Relaxed surfaces of SrSK2P6Mg6Th4N4 (I4/mmm)

Miller indices refer to the conventional cell with roughly a = 4.2 Å, c = 58.9 Å. A slab's termination, or an adsorbate's site, needn't be the most stable one. Unless it was free, the lattice is the bulk crystal's, which may come from another functional.

A (001) slab (2 K, 6 Mg, 4 N, 6 P, 1 S, 1 Sr and 4 Th atoms), relaxed in r2SCAN+rVV10 with the first 17 atoms held:
24
Lattice="4.1714 0 0 0 4.1714 0 0 0 42.1011" pbc="T T F"
P 0 0 12.091
Th 2.086 2.086 13.948
N 2.086 0 15.051
N 0 2.086 15.051
Th 0 0 16.156
P 2.086 2.086 18.002
Mg 2.086 0 19.504
Mg 0 2.086 19.504
P 0 0 21.006
Th 2.086 2.086 22.853
N 2.086 0 23.957
N 0 2.086 23.957
Th 0 0 25.061
P 2.086 2.086 26.917
Mg 2.086 0 28.428
Mg 0 2.086 28.428
P 0 0 29.928
K 0 0 7.726
P 2.086 2.086 9.084
Mg 2.086 0 10.579
Mg 0 2.086 10.579
K 2.086 2.086 31.182
Sr 0 0 34.106
S 2.086 2.086 34.264

A (107) slab (12 K, 36 Mg, 24 N, 36 P, 6 S, 6 Sr and 24 Th atoms), relaxed in r2SCAN+rVV10 with the first 50 atoms held:
144
Lattice="8.3429 0 0 -2.0857 32.9813 0 0 0 26.8413" pbc="T T F"
Sr 2.086 31.135 11.55
Sr 6.257 31.135 11.55
Th 0 8.277 11.896
Th 4.171 8.277 11.896
Th 0 18.108 12.098
Th 4.171 18.108 12.098
K 0 27.438 12.052
K 4.171 27.438 12.052
Mg 0 4.334 12.276
Mg 4.171 4.334 12.276
N 2.086 9.266 12.385
N 6.257 9.266 12.385
Mg 0 14.182 12.486
Mg 4.171 14.182 12.486
N 2.086 19.098 12.586
N 6.257 19.098 12.586
Mg 0 24.031 12.695
Mg 4.171 24.031 12.695
P 2.086 5.689 12.944
P 6.257 5.689 12.944
P 2.086 15.529 13.15
P 6.257 15.529 13.15
P 2.086 25.376 13.359
P 6.257 25.376 13.359
S 0 30.211 13.421
S 4.171 30.211 13.421
P 0 2.066 13.482
P 4.171 2.066 13.482
P 0 11.912 13.691
P 4.171 11.912 13.691
P 0 21.753 13.897
P 4.171 21.753 13.897
Mg 2.086 3.411 14.146
Mg 6.257 3.411 14.146
N 0 8.343 14.255
N 4.171 8.343 14.255
Mg 2.086 13.259 14.356
Mg 6.257 13.259 14.356
N 0 18.175 14.457
N 4.171 18.175 14.457
Mg 2.086 23.107 14.566
Mg 6.257 23.107 14.566
Th 2.086 9.333 14.744
Th 6.257 9.333 14.744
K 2.086 0.003 14.79
K 6.257 0.003 14.79
Th 2.086 19.165 14.945
Th 6.257 19.165 14.945
Sr 2.086 29.288 15.291
Sr 6.257 29.288 15.291
K -0.003 29.235 8.252
K 4.174 29.235 8.252
Mg 0 6.152 8.437
Th 0 9.968 8.414
Th 4.171 9.979 8.412
Mg 4.171 6.241 8.506
Th 0.001 19.714 8.601
Th 4.17 19.714 8.601
Sr 0 0.884 8.678
N 2.09 10.817 8.726
N 6.253 10.817 8.726
Mg 0 15.907 8.727
Mg 4.171 15.906 8.726
P 2.042 7.525 8.928
P 6.3 7.525 8.928
N 2.085 20.568 8.895
N 6.257 20.569 8.896
Mg 0.002 25.759 8.924
Mg 4.17 25.759 8.924
P 2.086 17.259 9.142
P 6.257 17.259 9.142
P 2.086 27.096 9.324
P 6.257 27.084 9.312
P 0 3.876 9.637
P 4.171 4.058 9.696
S -0.096 32.058 9.687
S 4.267 32.058 9.687
P 0 13.704 9.999
P 4.171 13.702 9.998
P 0.002 23.523 10.208
P 4.17 23.523 10.208
Mg 2.083 5.266 10.31
Mg 6.26 5.266 10.31
N 0 10.186 10.577
N 4.171 10.18 10.575
Mg 2.086 15.035 10.574
Mg 6.257 15.035 10.574
N -0.001 19.994 10.756
N 4.172 19.994 10.756
Mg 2.086 24.879 10.774
Mg 6.257 24.875 10.765
K 2.288 1.863 11.032
K 6.055 1.863 11.032
Th 2.085 11.247 11.015
Th 6.257 11.247 11.016
Th 2.086 21.069 11.176
Th 6.257 21.068 11.169
Th 0 6.373 15.666
Th 4.172 6.374 15.672
Th 0.001 16.194 15.826
Th 4.171 16.194 15.826
K -0.202 25.578 15.81
K 4.374 25.578 15.81
Mg 0 2.562 16.068
Mg 4.171 2.566 16.076
N 2.086 7.447 16.085
N 6.257 7.447 16.085
Mg 0 12.406 16.267
Mg 4.171 12.406 16.267
N 2.086 17.255 16.265
N 6.257 17.262 16.267
Mg 0.003 22.176 16.532
Mg 4.169 22.176 16.532
P 2.084 3.918 16.633
P 6.259 3.918 16.633
P 2.086 13.738 16.843
P 6.257 13.739 16.843
P 6.257 23.383 17.146
P 2.086 23.565 17.205
S 0.096 28.365 17.155
S 4.076 28.365 17.154
P 0 0.346 17.518
P 4.171 0.357 17.529
P 0 10.183 17.7
P 4.172 10.183 17.699
Mg 2.084 1.683 17.917
Mg 6.259 1.683 17.917
N 0 6.873 17.947
N 4.172 6.873 17.946
P 0.043 19.916 17.913
P 4.129 19.917 17.913
Mg 2.086 11.535 18.115
Mg 6.257 11.535 18.115
N -0.004 16.624 18.115
N 4.176 16.624 18.115
Th 2.084 7.728 18.241
Th 6.259 7.728 18.241
Sr 2.086 26.558 18.163
Mg 6.257 21.201 18.335
Th 2.086 17.473 18.427
Th 6.257 17.463 18.429
Mg 2.086 21.289 18.405
K 0.003 31.188 18.59
K 4.169 31.188 18.589

A (107) slab (6 K, 18 Mg, 12 N, 18 P, 3 S, 3 Sr and 12 Th atoms), relaxed in r2SCAN+rVV10 with the first 26 atoms held:
72
Lattice="4.1714 0 0 -2.0857 32.9813 0 0 0 26.4956" pbc="T T F"
Sr 2.086 29.288 11.205
Th 0 6.43 11.55
K 0 25.592 11.706
Th 0 16.262 11.752
Mg 0 2.487 11.93
N 2.086 7.42 12.039
Mg 0 12.336 12.14
N 2.086 17.252 12.241
Mg 0 22.184 12.35
P 2.086 3.842 12.599
P 2.086 13.683 12.805
P 2.086 23.529 13.014
P 0 0.219 13.136
S 0 28.365 13.075
P 0 10.066 13.345
P 0 19.906 13.551
Mg 2.086 1.564 13.8
N 0 6.497 13.909
Mg 2.086 11.413 14.01
N 0 16.329 14.111
Mg 2.086 21.261 14.22
Th 2.086 7.487 14.398
K 0 31.138 14.444
Th 2.086 17.318 14.6
Sr 2.086 27.442 14.945
Th 0 4.584 15.291
K 0 27.352 7.845
Mg 0 4.47 8.121
Th 0 8.199 8.076
Th 0 17.826 8.226
N 2.086 9.05 8.403
Mg 0 14.046 8.369
N 2.086 18.691 8.514
Mg 0 23.795 8.511
P 2.086 5.813 8.584
P 2.086 15.403 8.777
P 2.086 25.077 8.91
P 0 2.327 9.354
S 0 29.82 9.474
P 0 11.868 9.66
P 0 21.577 9.908
Mg 2.086 3.549 9.994
K 0 32.845 9.961
N 0 8.361 10.248
Mg 2.086 13.193 10.224
N 0 18.119 10.383
Mg 2.086 22.985 10.379
Th 2.086 9.41 10.69
Th 2.086 19.214 10.768
K 0 23.723 15.252
Th 0 14.35 15.479
Mg 0 0.701 15.705
N 2.086 5.629 15.742
Mg 0 10.571 15.922
N 2.086 15.428 15.93
Mg 0 20.368 16.196
P 2.086 2.049 16.318
P 2.086 11.921 16.498
P 2.086 21.733 16.879
S 0 26.281 16.973
P 2.086 31.43 17.19
P 0 8.36 17.358
N 0 5.052 17.599
P 0 18.152 17.595
Mg 0 32.786 17.57
Mg 2.086 9.705 17.774
N 0 14.814 17.779
Th 2.086 5.883 17.904
Th 2.086 15.636 18.088
Mg 2.086 19.458 18.082
Sr 2.086 24.531 18.106
K 0 29.34 18.346

A (105) slab (6 K, 18 Mg, 12 N, 18 P, 3 S, 3 Sr and 12 Th atoms), relaxed in r2SCAN+rVV10 with the first 27 atoms held:
72
Lattice="4.1714 0 0 -2.0857 31.3586 0 0 0 28.3925" pbc="T T F"
Mg 0 2.061 12.212
Mg 2.086 20.974 12.246
Sr 2.086 27.197 12.229
P 2.086 3.486 12.714
P 0 9.754 12.713
N 0 16.064 12.727
Th 2.086 17.104 13.094
Mg 2.086 11.171 13.213
K 0 23.587 13.168
N 0 6.278 13.699
P 2.086 31.312 13.68
Th 2.086 7.319 14.066
Mg 2.086 1.368 14.179
Mg 0 20.28 14.213
S 0 26.503 14.196
Th 0 14.329 14.326
N 2.086 15.37 14.694
P 2.086 21.695 14.712
Mg 0 10.477 15.18
K 0 29.42 15.225
Th 0 4.543 15.299
N 2.086 5.584 15.666
P 2.086 11.894 15.679
P 0 18.162 15.678
Mg 0 0.674 16.146
Mg 2.086 19.587 16.18
Sr 2.086 25.81 16.163
P 0 20.524 7.88
Mg 2.086 21.763 8.098
Sr 2.086 29.698 8.729
P 0 10.724 8.847
Mg 2.086 11.994 9.035
N 0 17.26 8.955
K 0 24.944 9.031
Th 2.086 18.275 9.222
P 0 1.188 9.722
N 0 7.501 9.929
Mg 2.086 2.424 10.089
S 0 28.095 10.074
Th 2.086 8.533 10.182
Mg 0 21.589 10.168
Th 0 15.589 10.496
P 2.086 23.073 10.508
N 2.086 16.632 10.81
Mg 0 11.78 11.12
Th 0 5.85 11.47
P 2.086 13.215 11.512
K 0 30.758 11.539
P 0 19.503 11.744
N 2.086 6.872 11.785
P 2.086 2.201 16.546
N 0 14.79 16.599
P 0 8.424 16.835
Th 2.086 15.857 16.92
Mg 2.086 9.873 17.263
N 0 5.031 17.566
Th 2.086 6.098 17.882
S 0 25.376 17.926
P 2.086 30.085 17.857
K 0 22.325 17.974
Mg 2.086 0.148 18.21
Th 0 13.17 18.22
Mg 0 18.776 18.277
N 2.086 14.169 18.458
P 2.086 19.79 18.723
Th 0 3.441 19.22
K 0 27.978 19.29
Mg 0 9.659 19.363
N 2.086 4.467 19.451
P 2.086 10.906 19.535
Mg 2.086 31.345 20.248
P 2.086 1.252 20.476

A (103) slab (6 K, 18 Mg, 12 N, 18 P, 3 S, 3 Sr and 12 Th atoms), relaxed in r2SCAN+rVV10 with the first 29 atoms held:
72
Lattice="4.1714 0 0 -2.0857 30.2284 0 0 0 29.1945" pbc="T T F"
Th 2.086 10.759 12.218
P 0 21.719 12.405
Mg 2.086 23.197 12.718
P 0 3.405 12.794
Mg 0 14.035 12.911
Mg 2.086 4.873 13.105
P 2.086 15.504 13.222
K 0 25.908 13.291
Th 0 8.167 13.802
N 0 18.391 13.833
S 0 28.933 13.932
N 2.086 9.247 14.03
Th 2.086 19.471 14.061
K 2.086 1.73 14.572
P 0 12.134 14.641
Mg 0 22.765 14.759
Mg 2.086 13.603 14.952
Mg 0 4.441 15.145
P 2.086 24.233 15.069
P 2.086 5.919 15.458
Th 0 16.879 15.645
N 2.086 17.959 15.874
Sr 2.086 28.501 15.972
N 0 8.815 16.071
Th 2.086 9.895 16.299
P 0 20.856 16.486
Mg 2.086 22.334 16.799
P 0 2.542 16.875
Mg 0 13.171 16.992
Sr 0 0.695 8.116
P 0 22.267 8.465
Mg 2.086 23.492 8.534
P 0 3.557 8.611
Mg 2.086 4.846 8.691
K 0 26.565 8.756
S 0 29.594 9.656
N 0 19.124 9.945
Th 0 8.901 9.961
N 2.086 9.761 10.106
Th 2.086 20.154 10.087
Mg 0 23.615 10.605
P 0 12.845 10.698
P 2.086 25.16 10.749
Mg 0 5.017 10.824
P 2.086 6.497 10.795
Mg 2.086 14.099 10.822
K 2.086 2.202 10.899
Th 0 17.646 11.689
Sr 2.086 28.751 11.822
N 2.086 18.714 11.852
N 0 9.598 12.033
Mg 2.086 3.964 17.19
P 2.086 14.703 17.236
N 0 17.651 17.848
S 0 28.219 17.773
Th 0 7.272 17.934
Th 2.086 18.743 18.015
N 2.086 8.425 18.06
K 0 25.242 18.215
K 2.086 0.721 18.757
P 0 11.392 18.896
Mg 0 21.784 18.986
Mg 2.086 12.909 19.108
Mg 0 3.962 19.202
P 2.086 22.839 19.3
P 2.086 5.225 19.38
Th 0 16.261 19.66
N 2.086 17.277 19.769
N 0 8.323 20.009
Th 2.086 9.199 20.1
Mg 0 12.919 21.207
P 2.086 14.18 21.256

A (118) slab (8 K, 24 Mg, 16 N, 24 P, 4 S, 4 Sr and 16 Th atoms), relaxed in r2SCAN+rVV10 with the first 41 atoms held:
96
Lattice="5.8993 0 0 2.9496 31.8404 0 0 0 27.9153" pbc="T T F"
N 1.475 1.401 11.886
N 4.424 1.401 11.886
P 5.899 14.062 12.174
S 2.95 22.003 12.166
Sr 5.899 22.003 12.166
P 5.899 29.945 12.159
N 1.475 10.765 12.447
N 4.424 10.765 12.447
P 5.899 7.478 12.723
Th 2.95 31.67 12.847
Mg 4.424 27.996 12.969
Mg 7.374 27.996 12.969
P 2.95 16.858 13.289
K 2.95 24.876 13.312
Th 2.95 9.193 13.407
Mg 1.475 5.537 13.536
Mg 4.424 5.537 13.536
Th 2.95 1.88 13.665
K 5.899 18.038 13.76
P 5.899 26.056 13.783
Mg 1.475 14.918 14.103
Mg 4.424 14.918 14.103
Th 5.899 11.244 14.225
P 5.899 3.595 14.349
N 1.475 0.308 14.626
N 4.424 0.308 14.626
P 2.95 12.968 14.913
Sr 2.95 20.91 14.906
S 5.899 20.91 14.906
P 2.95 28.852 14.899
N 1.475 9.672 15.186
N 4.424 9.672 15.186
P 2.95 6.385 15.463
Th 5.899 30.577 15.587
Mg 4.424 26.903 15.709
Mg 7.374 26.903 15.709
P 5.899 15.765 16.029
Th 5.899 8.1 16.147
K 5.899 23.783 16.052
Mg 1.475 4.444 16.276
Mg 4.424 4.444 16.276
K 5.9 20.559 7.044
P 2.952 19.477 7.809
Mg 4.321 17.601 8.653
Mg 7.48 17.602 8.653
Sr 2.949 22.197 9.22
Th 5.899 13.429 9.251
P 2.951 15.464 9.26
S 5.898 22.771 9.365
N 4.321 2.444 9.45
P 2.927 31.203 9.577
N 1.359 11.973 9.841
N 4.541 11.973 9.84
Th 3.139 0.829 10.128
P 2.947 8.665 10.148
K 5.901 25.766 10.319
Mg 4.303 29.327 10.291
Mg 7.487 29.295 10.274
P 5.9 18.027 10.531
Th 5.9 10.255 10.702
Mg 1.588 6.794 10.849
Mg 4.319 6.799 10.842
Th 5.697 2.953 10.97
P 2.957 27.268 10.95
K 2.95 19.171 11.213
Mg 1.488 16.071 11.311
Mg 4.412 16.071 11.312
Th 2.95 12.278 11.454
P 2.962 4.72 11.627
Th 5.855 0.802 16.406
P 2.949 24.974 16.564
K 2.95 17.197 16.735
Mg 1.358 13.67 16.775
Mg 4.542 13.67 16.775
Th 2.949 10.201 16.908
P 2.947 2.519 17.133
N 4.39 31.069 17.239
N 7.326 30.983 17.437
P 5.9 11.792 17.481
S 2.949 20.224 17.727
P 5.898 27.529 17.735
N 1.585 8.473 17.765
N 4.315 8.475 17.765
Sr 5.899 20.773 17.881
P 5.889 5.264 18.231
Th 3.095 29.442 18.17
Th 2.952 7.05 18.394
Mg 4.525 25.436 18.446
Mg 7.269 25.434 18.442
Mg 1.373 3.235 18.988
Mg 4.548 3.178 18.971
Th 5.616 31.608 19.094
P 5.898 23.55 19.298
P 5.945 1.326 19.666
N 4.408 30.003 19.723
K 2.949 22.473 20.054

A (101) slab (12 K, 36 Mg, 24 N, 36 P, 6 S, 6 Sr and 24 Th atoms), relaxed in r2SCAN+rVV10 with the first 50 atoms held:
144
Lattice="8.3429 0 0 -2.0857 29.6472 0 0 0 28.1033" pbc="T T F"
Sr 2.086 29.354 11.971
Sr 6.257 29.354 11.971
P 0 4.059 12.278
P 4.171 4.059 12.278
Mg 2.086 5.555 12.384
Mg 6.257 5.555 12.384
Th 0 8.914 12.62
Th 4.171 8.914 12.62
N 2.086 10.015 12.698
N 6.257 10.015 12.698
P 0 12.958 12.906
P 4.171 12.958 12.906
Mg 2.086 14.457 13.011
Mg 6.257 14.457 13.011
Th 0 17.797 13.247
Th 4.171 17.797 13.247
N 2.086 18.898 13.325
N 6.257 18.898 13.325
P 0 21.851 13.533
P 4.171 21.851 13.533
Mg 2.086 23.358 13.639
Mg 6.257 23.358 13.639
K 0 26.122 13.834
K 4.171 26.122 13.834
S 0 29.207 14.052
S 4.171 29.207 14.052
K 2.086 2.645 14.269
K 6.257 2.645 14.269
Mg 0 5.408 14.464
Mg 4.171 5.408 14.464
P 2.086 6.915 14.57
P 6.257 6.915 14.57
N 0 9.868 14.779
N 4.171 9.868 14.779
Th 2.086 10.97 14.856
Th 6.257 10.97 14.856
Mg 0 14.31 15.092
Mg 4.171 14.31 15.092
P 2.086 15.808 15.198
P 6.257 15.808 15.198
N 0 18.752 15.405
N 4.171 18.752 15.405
Th 2.086 19.853 15.483
Th 6.257 19.853 15.483
Mg 0 23.212 15.72
Mg 4.171 23.212 15.72
P 2.086 24.708 15.825
P 6.257 24.708 15.825
Sr 2.086 29.06 16.132
Sr 6.257 29.06 16.132
P 4.171 4.516 7.842
Mg 2.009 5.498 8.01
Mg 6.334 5.498 8.01
P 0 4.063 8.074
Sr 0 1.053 8.198
Th 0 9.139 8.75
Th 4.171 9.115 8.73
N 2.093 9.999 8.725
N 6.25 9.999 8.725
P 0 13.081 8.821
P 4.171 13.082 8.827
Mg 2.085 14.344 8.778
Mg 6.258 14.344 8.778
Th 0 18.033 9.374
Th 4.171 18.033 9.374
N 2.085 18.895 9.357
N 6.257 18.896 9.356
Mg 2.086 23.214 9.433
Mg 6.257 23.215 9.435
P 0 21.959 9.474
P 4.171 21.959 9.474
K 0.006 26.455 9.559
K 4.166 26.456 9.559
S -0.09 29.512 9.904
S 4.261 29.512 9.904
K 2.338 2.889 10.071
K 6.005 2.89 10.071
Mg 4.171 5.689 10.107
Mg 0 5.51 10.206
P 2.023 7.101 10.225
P 6.32 7.101 10.225
N 4.171 10.131 10.671
N 0 10.158 10.673
Th 2.094 11.289 10.66
Th 6.249 11.289 10.66
Mg 0 14.536 10.866
Mg 4.171 14.541 10.867
P 2.085 16.039 10.899
P 6.258 16.039 10.899
N 0 19.042 11.305
N 4.172 19.042 11.305
Th 2.086 20.181 11.303
Th 6.257 20.182 11.302
Mg 0 23.494 11.484
Mg 4.172 23.494 11.485
P 2.086 24.991 11.467
P 6.257 24.985 11.469
P 0 3.775 16.636
P 4.171 3.782 16.634
Mg 2.086 5.273 16.619
Mg 6.257 5.273 16.619
Th 0 8.586 16.8
Th 4.171 8.585 16.801
N 2.086 9.725 16.798
N 6.257 9.725 16.798
P 0.001 12.728 17.204
P 4.171 12.728 17.204
Mg 2.086 14.231 17.237
Mg 6.257 14.225 17.236
Th -0.009 17.478 17.443
Th 4.18 17.478 17.443
N 2.086 18.609 17.431
N 6.257 18.636 17.432
P 0.062 21.666 17.878
P 4.109 21.666 17.878
Mg 2.086 23.257 17.897
Mg 6.257 23.077 17.996
K -0.252 25.878 18.033
K 4.424 25.877 18.033
S 0.09 28.902 18.2
S 4.082 28.902 18.199
K 2.08 2.312 18.545
K 6.263 2.311 18.544
P 2.085 6.807 18.63
P 6.258 6.808 18.63
Mg 0 5.553 18.671
Mg 4.172 5.552 18.668
N 0 9.872 18.747
N 4.172 9.871 18.747
Th 2.086 10.734 18.729
Th 6.257 10.733 18.73
Mg 0.001 14.422 19.326
Mg 4.171 14.422 19.326
P 2.086 15.686 19.282
P 6.257 15.685 19.277
N -0.008 18.768 19.378
N 4.179 18.768 19.378
Th 2.086 19.628 19.354
Th 6.257 19.652 19.374
Sr 2.086 27.714 19.905
P 2.086 24.704 20.029
Mg 0.077 23.269 20.093
Mg 4.094 23.268 20.093
P 6.257 24.251 20.261

A (103) slab (12 K, 36 Mg, 24 N, 36 P, 6 S, 6 Sr and 24 Th atoms), relaxed in r2SCAN+rVV10 with the first 54 atoms held:
144
Lattice="8.3429 0 0 -2.0857 30.2284 0 0 0 27.8633" pbc="T T F"
N 2.086 18.823 11.793
N 6.257 18.823 11.793
Sr 2.086 29.365 11.891
Sr 6.257 29.365 11.891
N 0 9.679 11.99
N 4.171 9.679 11.99
Th 2.086 10.759 12.218
Th 6.257 10.759 12.218
P 0 21.719 12.405
P 4.171 21.719 12.405
Mg 2.086 23.197 12.718
Mg 6.257 23.197 12.718
P 0 3.405 12.794
P 4.171 3.405 12.794
Mg 0 14.035 12.911
Mg 4.171 14.035 12.911
Mg 2.086 4.873 13.105
Mg 6.257 4.873 13.105
P 2.086 15.504 13.222
P 6.257 15.504 13.222
K 0 25.908 13.291
K 4.171 25.908 13.291
Th 0 8.167 13.802
Th 4.171 8.167 13.802
N 0 18.391 13.833
N 4.171 18.391 13.833
S 0 28.933 13.932
S 4.171 28.933 13.932
N 2.086 9.247 14.03
N 6.257 9.247 14.03
Th 2.086 19.471 14.061
Th 6.257 19.471 14.061
K 2.086 1.73 14.572
K 6.257 1.73 14.572
P 0 12.134 14.641
P 4.171 12.134 14.641
Mg 0 22.765 14.759
Mg 4.171 22.765 14.759
Mg 2.086 13.603 14.952
Mg 6.257 13.603 14.952
Mg 0 4.441 15.145
Mg 4.171 4.441 15.145
P 2.086 24.233 15.069
P 6.257 24.233 15.069
P 2.086 5.919 15.458
P 6.257 5.919 15.458
Th 0 16.879 15.645
Th 4.171 16.879 15.645
N 2.086 17.959 15.874
N 6.257 17.959 15.874
Sr 2.086 28.501 15.972
Sr 6.257 28.501 15.972
N 0 8.815 16.071
N 4.171 8.815 16.071
N 0 10.529 8.148
N 4.171 10.523 8.149
Sr 0 0.926 8.313
P 4.171 4.388 8.45
P 0.001 22.373 8.409
P 4.172 22.372 8.409
Th 2.085 11.457 8.46
Th 6.258 11.457 8.46
Mg 2.087 23.604 8.528
Mg 6.258 23.605 8.532
P 0 3.938 8.613
Mg 2.011 5.357 8.688
Mg 6.332 5.357 8.688
Mg 0 15.23 8.811
Mg 4.171 15.23 8.812
K 0.007 26.784 9.1
K 4.164 26.784 9.1
P 2.085 16.393 9.202
P 6.257 16.393 9.201
Th 0 8.867 9.888
Th 4.171 8.859 9.864
N 0 19.354 9.925
N 4.172 19.354 9.925
S -0.09 29.785 9.861
S 4.262 29.785 9.861
N 2.089 9.941 10.018
N 6.254 9.941 10.018
Th 2.086 20.271 10.005
Th 6.257 20.271 10.005
P 0 12.965 10.441
P 4.171 12.967 10.441
K 2.326 2.514 10.452
K 6.017 2.514 10.452
Mg 0 23.622 10.596
Mg 4.172 23.622 10.596
Mg 4.171 5.275 10.834
Mg 2.086 14.501 10.811
Mg 6.257 14.501 10.811
P 2.086 25.105 10.823
P 6.257 25.099 10.823
Mg 0 5.101 10.906
P 2.028 6.713 11.083
P 6.315 6.713 11.083
Th 0.001 17.758 11.481
Th 4.171 17.758 11.481
Th 2.085 9.88 16.382
Th 6.258 9.88 16.382
P 0.058 20.925 16.78
P 4.114 20.925 16.78
P 0 2.533 17.04
P 4.171 2.539 17.04
Mg 6.257 22.363 17.029
Mg 2.086 22.537 16.957
Mg 0 13.137 17.052
Mg 4.172 13.137 17.052
Mg 2.086 4.016 17.267
Mg 6.256 4.016 17.267
P 2.086 14.673 17.423
P 6.257 14.671 17.423
K -0.24 25.124 17.411
K 4.412 25.124 17.411
N -0.003 17.697 17.845
N 4.175 17.697 17.845
Th 0 7.367 17.858
Th 4.171 7.367 17.858
N 2.086 8.284 17.939
N 6.257 8.284 17.939
Th 2.086 18.771 17.975
Th 6.257 18.779 18
S 0.09 28.081 18.003
S 4.081 28.081 18.003
P 0 11.245 18.662
P 4.171 11.245 18.662
K 2.078 0.854 18.764
K 6.264 0.854 18.764
Mg 2.086 12.408 19.052
Mg 6.257 12.408 19.051
Mg 0.074 22.281 19.175
Mg 4.097 22.281 19.175
Mg -0.001 4.034 19.335
Mg 4.171 4.033 19.331
P 2.086 23.7 19.25
Th 0.001 16.181 19.403
Th 4.171 16.181 19.403
P 6.257 23.25 19.414
P 2.085 5.265 19.454
P 6.257 5.266 19.454
Sr 2.086 26.712 19.55
N 2.086 17.109 19.716
N 6.257 17.115 19.714
